Relaxed structures: P-3m1 Ta2C(10-10) on Pca21 HfO2(100)

5 cells of Ta2C(10-10) on 3 of HfO2(100), with [0001] along [010]; the film is strained by +1.6% and −2.6% in the plane and +0.3% along its normal. The learned potential PET-MAD placed the film on the substrate, for up to three pairs of terminations. DFT then relaxed up to 6 Å on each side of the interface, with the rest of the substrate held and the rest of the film rigid, and the same atoms of each slab alone.

The strained slab of P-3m1 Ta2C(10-10) alone (25 C and 50 Ta atoms), relaxed in r2SCAN+rVV10:
75
Lattice="5.0147 0 0 0 15.1113 0 0 0 25.6" pbc="T T F"
Ta 3.98 0.469 6.718
Ta 3.98 3.491 6.718
Ta 3.98 6.513 6.718
Ta 3.98 9.535 6.718
Ta 3.98 12.558 6.718
C 2.67 1.979 7.307
C 2.67 5.002 7.307
C 2.67 8.024 7.307
C 2.67 11.046 7.307
C 2.67 14.069 7.307
Ta 1.424 0.468 8.204
Ta 1.424 3.49 8.204
Ta 1.424 6.513 8.204
Ta 1.424 9.535 8.204
Ta 1.424 12.557 8.204
Ta 3.911 1.98 9.245
Ta 3.911 5.003 9.245
Ta 3.911 8.025 9.245
Ta 3.911 11.047 9.245
Ta 3.911 14.069 9.245
C 2.575 0.468 10.082
C 2.575 3.49 10.082
C 2.575 6.512 10.082
C 2.575 9.535 10.082
C 2.575 12.557 10.082
Ta 1.296 1.977 10.963
Ta 1.296 4.999 10.963
Ta 1.296 8.021 10.963
Ta 1.296 11.043 10.963
Ta 1.296 14.066 10.963
Ta 3.828 0.474 11.9
Ta 3.828 3.497 11.9
Ta 3.828 6.519 11.9
Ta 3.828 9.541 11.9
Ta 3.828 12.563 11.9
C 2.55 1.974 12.8
C 2.55 4.996 12.8
C 2.55 8.018 12.8
C 2.55 11.04 12.8
C 2.55 14.063 12.8
Ta 1.269 0.448 13.7
Ta 1.269 3.47 13.7
Ta 1.269 6.492 13.7
Ta 1.269 9.515 13.7
Ta 1.269 12.537 13.7
Ta 3.81 1.968 14.625
Ta 3.81 4.99 14.625
Ta 3.81 8.012 14.625
Ta 3.81 11.035 14.625
Ta 3.81 14.057 14.625
C 2.542 0.454 15.522
C 2.542 3.476 15.522
C 2.542 6.498 15.522
C 2.542 9.521 15.522
C 2.542 12.543 15.522
Ta 1.202 1.962 16.333
Ta 1.202 4.984 16.333
Ta 1.202 8.006 16.333
Ta 1.202 11.028 16.333
Ta 1.202 14.051 16.333
Ta 3.71 0.452 17.366
Ta 3.71 3.474 17.366
Ta 3.71 6.497 17.366
Ta 3.71 9.519 17.366
Ta 3.71 12.541 17.366
C 2.444 1.962 18.271
C 2.444 4.984 18.271
C 2.444 8.006 18.271
C 2.444 11.028 18.271
C 2.444 14.051 18.271
Ta 1.162 0.448 18.842
Ta 1.162 3.47 18.842
Ta 1.162 6.493 18.842
Ta 1.162 9.515 18.842
Ta 1.162 12.537 18.842

The interface (25 C, 42 Hf, 84 O and 50 Ta atoms), relaxed in r2SCAN+rVV10:
201
Lattice="5.0147 0 0 0 15.1113 0 0 0 44.8" pbc="T T F"
O 0.015 3.817 6.632
O 0.015 8.854 6.632
O 0.015 13.891 6.632
O 2.463 1.127 6.818
O 2.463 6.164 6.818
O 2.463 11.201 6.818
Hf 1.203 2.534 7.567
Hf 1.203 7.571 7.567
Hf 1.203 12.608 7.567
Hf 3.792 4.989 7.748
Hf 3.792 10.026 7.748
Hf 3.792 15.063 7.748
O 2.72 3.434 8.435
O 2.72 8.472 8.435
O 2.72 13.509 8.435
O 0.083 1.286 8.683
O 0.083 6.323 8.683
O 0.083 11.36 8.683
O 0.11 3.794 9.222
O 0.11 8.831 9.222
O 0.11 13.868 9.222
O 2.738 0.844 9.561
O 2.738 5.881 9.561
O 2.738 10.919 9.561
Hf 3.818 2.518 10.157
Hf 3.818 7.554 10.157
Hf 3.818 12.592 10.157
Hf 1.179 5.009 10.482
Hf 1.179 10.046 10.482
Hf 1.179 15.083 10.482
O 2.18 3.27 11.053
O 2.18 8.307 11.053
O 2.18 13.344 11.053
O 4.831 1.26 11.474
O 4.831 6.297 11.474
O 4.831 11.334 11.474
O 4.823 3.772 11.781
O 4.823 8.809 11.781
O 4.823 13.846 11.781
O 2.146 0.694 12.269
O 2.146 5.731 12.269
O 2.146 10.768 12.269
Hf 1.165 2.521 12.787
Hf 1.165 7.559 12.787
Hf 1.165 12.596 12.787
Hf 3.849 0.003 13.128
Hf 3.849 5.04 13.128
Hf 3.849 10.077 13.128
O 2.869 3.213 13.646
O 2.869 8.25 13.646
O 2.869 13.287 13.646
O 0.203 1.261 14.184
O 0.203 6.298 14.184
O 0.203 11.335 14.184
O 0.203 3.779 14.343
O 0.203 8.816 14.343
O 0.203 13.854 14.343
O 2.869 0.694 14.88
O 2.869 5.731 14.88
O 2.869 10.768 14.88
Hf 3.849 2.521 15.398
Hf 3.849 7.559 15.398
Hf 3.849 12.596 15.398
Hf 1.165 0.003 15.739
Hf 1.165 5.04 15.739
Hf 1.165 10.077 15.739
O 2.146 3.213 16.258
O 2.146 8.25 16.258
O 2.146 13.287 16.258
O 4.812 1.261 16.795
O 4.812 6.298 16.795
O 4.812 11.335 16.795
O 4.812 3.779 16.954
O 4.812 8.816 16.954
O 4.812 13.854 16.954
O 2.146 0.694 17.491
O 2.146 5.731 17.491
O 2.146 10.768 17.491
Hf 1.165 2.521 18.009
Hf 1.165 7.559 18.009
Hf 1.165 12.596 18.009
Hf 3.849 0.003 18.351
Hf 3.849 5.04 18.351
Hf 3.849 10.077 18.351
O 2.869 3.213 18.869
O 2.869 8.25 18.869
O 2.869 13.287 18.869
O 0.184 1.299 19.391
O 0.184 6.287 19.407
O 0.225 11.296 19.352
O 0.179 8.768 19.525
O 0.154 3.795 19.587
O 0.207 13.865 19.616
O 2.843 0.801 20.01
O 2.952 10.75 20.168
O 2.895 5.7 20.29
Hf 3.77 2.526 20.683
Hf 3.886 7.535 20.715
Hf 3.921 12.556 20.729
Hf 1.258 9.905 20.79
Hf 1.162 0.122 20.916
Hf 1.096 4.973 20.932
O 2.07 3.265 21.42
O 2.138 8.169 21.424
O 2.334 13.656 21.384
O 0.439 11.351 21.881
O 4.84 1.313 22.031
O 0.102 6.367 22.116
O 4.731 8.938 22.153
O 4.749 3.837 22.294
O 4.928 13.897 22.302
O 2.313 0.989 22.52
O 3.218 11.817 22.625
Hf 1.484 12.685 23.019
Hf 1.183 2.472 23.268
Hf 1.177 7.894 23.365
Hf 3.828 0.1 23.548
O 2.3 9.609 23.559
Hf 4.2 10.367 23.607
Hf 4.039 5.208 23.722
O 2.757 6.712 23.714
O 2.279 4.149 23.771
O 2.148 14.175 24.219
O 0.728 11.545 24.642
O 0.282 0.897 24.744
O 0.273 6.563 24.895
Ta 2.054 9.818 25.629
Ta 2.234 3.74 25.749
Ta 2.062 0.827 25.823
Ta 2.196 6.838 25.796
Ta 2.072 12.954 25.896
Ta 4.714 2.356 26.473
Ta 4.715 8.42 26.488
Ta 4.641 11.422 26.536
Ta 4.776 5.314 26.627
Ta 4.644 14.473 26.64
C 3.408 9.881 27.425
C 3.442 0.854 27.506
C 3.48 3.833 27.508
C 3.503 6.861 27.46
C 3.448 12.916 27.522
Ta 2.16 2.336 28.402
Ta 2.2 5.345 28.387
Ta 2.158 8.374 28.368
Ta 2.136 11.368 28.373
Ta 2.148 14.427 28.413
Ta 4.682 9.88 29.246
Ta 4.687 0.833 29.274
Ta 4.72 3.834 29.288
Ta 4.708 6.873 29.265
Ta 4.682 12.907 29.284
C 3.421 2.332 30.189
C 3.433 5.354 30.182
C 3.418 8.373 30.17
C 3.411 11.392 30.174
C 3.421 14.42 30.194
Ta 2.132 0.809 31.081
Ta 2.132 3.832 31.081
Ta 2.132 6.854 31.081
Ta 2.132 9.876 31.081
Ta 2.132 12.898 31.081
Ta 4.692 2.347 31.975
Ta 4.692 5.369 31.975
Ta 4.692 8.392 31.975
Ta 4.692 11.414 31.975
Ta 4.692 14.436 31.975
C 3.414 0.824 32.875
C 3.414 3.846 32.875
C 3.414 6.869 32.875
C 3.414 9.891 32.875
C 3.414 12.913 32.875
Ta 2.13 2.332 33.775
Ta 2.13 5.354 33.775
Ta 2.13 8.377 33.775
Ta 2.13 11.399 33.775
Ta 2.13 14.421 33.775
Ta 4.689 0.823 34.633
Ta 4.689 3.845 34.633
Ta 4.689 6.868 34.633
Ta 4.689 9.89 34.633
Ta 4.689 12.912 34.633
C 3.403 2.334 35.573
C 3.403 5.356 35.573
C 3.403 8.378 35.573
C 3.403 11.401 35.573
C 3.403 14.423 35.573
Ta 2.159 0.82 36.523
Ta 2.159 3.843 36.523
Ta 2.159 6.865 36.523
Ta 2.159 9.887 36.523
Ta 2.159 12.909 36.523
Ta 4.604 2.333 37.357
Ta 4.604 5.356 37.357
Ta 4.604 8.378 37.357
Ta 4.604 11.4 37.357
Ta 4.604 14.422 37.357
C 3.492 0.821 38.09
C 3.492 3.843 38.09
C 3.492 6.866 38.09
C 3.492 9.888 38.09
C 3.492 12.91 38.09

The strained slab of P-3m1 Ta2C(10-10) alone (25 C and 50 Ta atoms), relaxed in r2SCAN+rVV10:
75
Lattice="5.0147 0 0 0 15.1113 0 0 0 25.6" pbc="T T F"
Ta 2.155 0.734 6.638
Ta 2.155 3.756 6.638
Ta 2.156 6.779 6.638
Ta 2.155 9.801 6.638
Ta 2.155 12.823 6.638
Ta 4.776 2.246 7.459
Ta 4.776 5.269 7.459
Ta 4.777 8.291 7.459
Ta 4.776 11.313 7.46
Ta 4.776 14.335 7.459
C 3.449 0.735 8.323
C 3.449 3.757 8.323
C 3.449 6.779 8.323
C 3.449 9.801 8.323
C 3.449 12.824 8.323
Ta 2.149 2.246 9.238
Ta 2.149 5.268 9.238
Ta 2.149 8.29 9.238
Ta 2.149 11.312 9.238
Ta 2.149 14.335 9.238
Ta 4.67 0.737 10.141
Ta 4.67 3.759 10.141
Ta 4.67 6.782 10.141
Ta 4.67 9.804 10.141
Ta 4.67 12.826 10.141
C 3.397 2.246 11.045
C 3.397 5.268 11.045
C 3.397 8.29 11.045
C 3.397 11.312 11.045
C 3.397 14.335 11.045
Ta 2.111 0.727 11.94
Ta 2.111 3.749 11.94
Ta 2.111 6.771 11.94
Ta 2.111 9.794 11.94
Ta 2.111 12.816 11.94
Ta 4.671 2.265 12.834
Ta 4.671 5.287 12.834
Ta 4.671 8.309 12.834
Ta 4.671 11.331 12.834
Ta 4.671 14.354 12.834
C 3.393 0.742 13.735
C 3.393 3.764 13.735
C 3.393 6.786 13.735
C 3.393 9.808 13.735
C 3.393 12.831 13.735
Ta 2.108 2.249 14.634
Ta 2.108 5.272 14.634
Ta 2.108 8.294 14.634
Ta 2.108 11.316 14.634
Ta 2.108 14.338 14.634
Ta 4.668 0.741 15.493
Ta 4.668 3.763 15.493
Ta 4.668 6.785 15.493
Ta 4.668 9.807 15.493
Ta 4.668 12.83 15.493
C 3.382 2.252 16.432
C 3.382 5.274 16.432
C 3.382 8.296 16.432
C 3.382 11.318 16.432
C 3.382 14.341 16.432
Ta 2.138 0.738 17.383
Ta 2.138 3.76 17.383
Ta 2.138 6.782 17.383
Ta 2.138 9.805 17.383
Ta 2.138 12.827 17.383
Ta 4.583 2.251 18.216
Ta 4.583 5.273 18.216
Ta 4.583 8.296 18.216
Ta 4.583 11.318 18.216
Ta 4.583 14.34 18.216
C 3.471 0.739 18.95
C 3.471 3.761 18.95
C 3.471 6.783 18.95
C 3.471 9.805 18.95
C 3.471 12.828 18.95

The interface (25 C, 42 Hf, 84 O and 50 Ta atoms), relaxed in r2SCAN+rVV10:
201
Lattice="5.0147 0 0 0 15.1113 0 0 0 44.8" pbc="T T F"
O 0.015 3.817 6.847
O 0.015 8.854 6.847
O 0.015 13.891 6.847
O 2.463 1.127 7.032
O 2.463 6.164 7.032
O 2.463 11.201 7.032
Hf 1.203 2.534 7.781
Hf 1.203 7.571 7.781
Hf 1.203 12.608 7.781
Hf 3.792 4.989 7.962
Hf 3.792 10.026 7.962
Hf 3.792 15.063 7.962
O 2.72 3.434 8.649
O 2.72 8.472 8.649
O 2.72 13.509 8.649
O 0.083 1.286 8.898
O 0.083 6.323 8.898
O 0.083 11.36 8.898
O 0.11 3.794 9.437
O 0.11 8.831 9.437
O 0.11 13.868 9.437
O 2.738 0.844 9.775
O 2.738 5.881 9.775
O 2.738 10.919 9.775
Hf 3.818 2.518 10.371
Hf 3.818 7.554 10.371
Hf 3.818 12.592 10.371
Hf 1.179 5.009 10.696
Hf 1.179 10.046 10.696
Hf 1.179 15.083 10.696
O 2.18 3.27 11.268
O 2.18 8.307 11.268
O 2.18 13.344 11.268
O 4.831 1.26 11.688
O 4.831 6.297 11.688
O 4.831 11.334 11.688
O 4.823 3.772 11.995
O 4.823 8.809 11.995
O 4.823 13.846 11.995
O 2.146 0.694 12.483
O 2.146 5.731 12.483
O 2.146 10.768 12.483
Hf 1.165 2.521 13.001
Hf 1.165 7.559 13.001
Hf 1.165 12.596 13.001
Hf 3.849 0.003 13.342
Hf 3.849 5.04 13.342
Hf 3.849 10.077 13.342
O 2.869 3.213 13.86
O 2.869 8.25 13.86
O 2.869 13.287 13.86
O 0.203 1.261 14.398
O 0.203 6.298 14.398
O 0.203 11.335 14.398
O 0.203 3.779 14.557
O 0.203 8.816 14.557
O 0.203 13.854 14.557
O 2.869 0.694 15.094
O 2.869 5.731 15.094
O 2.869 10.768 15.094
Hf 3.849 2.521 15.612
Hf 3.849 7.559 15.612
Hf 3.849 12.596 15.612
Hf 1.165 0.003 15.954
Hf 1.165 5.04 15.954
Hf 1.165 10.077 15.954
O 2.146 3.213 16.472
O 2.146 8.25 16.472
O 2.146 13.287 16.472
O 4.812 1.261 17.009
O 4.812 6.298 17.009
O 4.812 11.335 17.009
O 4.812 3.779 17.168
O 4.812 8.816 17.168
O 4.812 13.854 17.168
O 2.146 0.694 17.706
O 2.146 5.731 17.706
O 2.146 10.768 17.706
Hf 1.165 2.521 18.224
Hf 1.165 7.559 18.224
Hf 1.165 12.596 18.224
Hf 3.849 0.003 18.565
Hf 3.849 5.04 18.565
Hf 3.849 10.077 18.565
O 2.869 3.213 19.083
O 2.869 8.25 19.083
O 2.869 13.287 19.083
O 0.205 1.25 19.605
O 0.212 6.283 19.607
O 0.202 11.323 19.566
O 0.168 3.757 19.798
O 0.209 8.804 19.817
O 0.234 13.841 19.801
O 2.876 0.675 20.327
O 2.873 10.813 20.312
O 2.887 5.75 20.354
Hf 3.839 12.614 20.842
Hf 3.829 2.508 20.854
Hf 3.917 7.557 20.885
Hf 1.162 4.988 21.137
Hf 1.189 10.085 21.166
Hf 1.17 15.099 21.201
O 2.117 3.175 21.651
O 2.253 8.33 21.732
O 2.223 13.331 21.933
O 4.925 11.398 22.068
O 4.85 1.286 22.175
O 4.946 6.317 22.213
O 4.789 13.887 22.386
O 5.011 8.869 22.504
O 4.8 3.855 22.571
O 2.179 0.778 22.924
O 2.071 5.574 22.894
O 2.241 10.75 22.949
Hf 1.16 2.514 23.422
Hf 1.417 7.434 23.441
Hf 1.024 12.41 23.447
Hf 3.86 0.047 23.782
O 3.426 7.513 23.759
Hf 3.779 5.38 23.879
Hf 3.64 9.649 23.882
O 2.923 3.415 24.286
O 4.989 10.973 24.565
O 4.972 1.398 24.694
O 4.898 13.647 24.844
C 2.24 3.09 25.43
O 4.95 6.169 25.378
C 2.17 9.017 25.483
C 2.262 12.177 25.524
C 2.467 0.093 25.63
C 2.311 6.126 25.602
Ta 0.991 10.569 26.219
Ta 1.205 13.708 26.28
Ta 1.182 1.611 26.358
Ta 1.096 4.673 26.426
Ta 1.052 7.598 26.483
Ta 3.605 6.103 27.173
Ta 3.555 9.112 27.228
Ta 3.525 12.093 27.168
Ta 3.626 0.091 27.309
Ta 3.637 3.132 27.329
C 2.317 10.64 28.13
C 2.398 1.581 28.194
C 2.365 4.606 28.179
C 2.363 7.617 28.19
C 2.394 13.655 28.17
Ta 1.057 12.169 29.026
Ta 1.091 0.062 29.062
Ta 1.082 3.071 29.075
Ta 1.054 6.1 29.086
Ta 1.062 9.153 29.076
Ta 3.614 1.581 30.008
Ta 3.597 4.612 29.982
Ta 3.594 7.625 29.968
Ta 3.595 10.65 29.966
Ta 3.606 13.657 29.983
C 2.315 0.068 30.874
C 2.315 3.09 30.874
C 2.315 6.113 30.874
C 2.315 9.135 30.874
C 2.315 12.157 30.874
Ta 1.034 1.565 31.773
Ta 1.034 4.587 31.773
Ta 1.034 7.609 31.773
Ta 1.034 10.631 31.773
Ta 1.034 13.653 31.773
Ta 3.593 0.08 32.667
Ta 3.593 3.102 32.667
Ta 3.593 6.125 32.667
Ta 3.593 9.147 32.667
Ta 3.593 12.169 32.667
C 2.308 1.583 33.57
C 2.308 4.605 33.57
C 2.308 7.628 33.57
C 2.308 10.65 33.57
C 2.308 13.672 33.57
Ta 1.032 0.068 34.442
Ta 1.032 3.09 34.442
Ta 1.032 6.112 34.442
Ta 1.032 9.134 34.442
Ta 1.032 12.157 34.442
Ta 3.552 1.582 35.389
Ta 3.552 4.604 35.389
Ta 3.552 7.626 35.389
Ta 3.552 10.648 35.389
Ta 3.552 13.671 35.389
C 2.247 0.07 36.26
C 2.247 3.092 36.26
C 2.247 6.115 36.26
C 2.247 9.137 36.26
C 2.247 12.159 36.26
Ta 0.944 1.58 37.13
Ta 0.944 4.603 37.13
Ta 0.944 7.625 37.13
Ta 0.944 10.647 37.13
Ta 0.944 13.669 37.13
Ta 3.532 0.07 37.957
Ta 3.532 3.092 37.957
Ta 3.532 6.114 37.957
Ta 3.532 9.137 37.957
Ta 3.532 12.159 37.957

The strained slab of P-3m1 Ta2C(10-10) alone (25 C and 50 Ta atoms), relaxed in r2SCAN+rVV10:
75
Lattice="5.0147 0 0 0 15.1113 0 0 0 25.6" pbc="T T F"
C 2.332 0.084 6.628
C 2.331 3.106 6.628
C 2.331 6.128 6.628
C 2.331 9.15 6.628
C 2.332 12.173 6.628
Ta 1.195 1.595 7.345
Ta 1.195 4.617 7.346
Ta 1.195 7.639 7.346
Ta 1.195 10.662 7.345
Ta 1.195 13.684 7.345
Ta 3.619 0.084 8.212
Ta 3.619 3.106 8.212
Ta 3.619 6.128 8.212
Ta 3.619 9.151 8.212
Ta 3.619 12.173 8.212
C 2.383 1.595 9.158
C 2.383 4.617 9.158
C 2.383 7.639 9.158
C 2.383 10.661 9.158
C 2.383 13.684 9.158
Ta 1.085 0.083 10.067
Ta 1.085 3.105 10.067
Ta 1.085 6.127 10.067
Ta 1.085 9.15 10.067
Ta 1.085 12.172 10.067
Ta 3.622 1.598 10.966
Ta 3.622 4.62 10.966
Ta 3.622 7.642 10.966
Ta 3.622 10.665 10.966
Ta 3.622 13.687 10.966
C 2.337 0.085 11.867
C 2.337 3.107 11.867
C 2.337 6.129 11.867
C 2.337 9.152 11.867
C 2.337 12.174 11.867
Ta 1.055 1.581 12.766
Ta 1.055 4.603 12.766
Ta 1.055 7.626 12.766
Ta 1.055 10.648 12.766
Ta 1.055 13.67 12.766
Ta 3.615 0.097 13.66
Ta 3.615 3.119 13.66
Ta 3.615 6.141 13.66
Ta 3.615 9.163 13.66
Ta 3.615 12.186 13.66
C 2.329 1.6 14.563
C 2.329 4.622 14.563
C 2.329 7.644 14.563
C 2.329 10.666 14.563
C 2.329 13.689 14.563
Ta 1.053 0.085 15.435
Ta 1.053 3.107 15.435
Ta 1.053 6.129 15.435
Ta 1.053 9.151 15.435
Ta 1.053 12.173 15.435
Ta 3.574 1.598 16.382
Ta 3.574 4.621 16.382
Ta 3.574 7.643 16.382
Ta 3.574 10.665 16.382
Ta 3.574 13.687 16.382
C 2.268 0.087 17.253
C 2.268 3.109 17.253
C 2.268 6.131 17.253
C 2.268 9.154 17.253
C 2.268 12.176 17.253
Ta 0.966 1.597 18.124
Ta 0.966 4.619 18.124
Ta 0.966 7.642 18.124
Ta 0.966 10.664 18.124
Ta 0.966 13.686 18.124
Ta 3.554 0.086 18.95
Ta 3.554 3.109 18.95
Ta 3.554 6.131 18.95
Ta 3.554 9.153 18.95
Ta 3.554 12.176 18.95
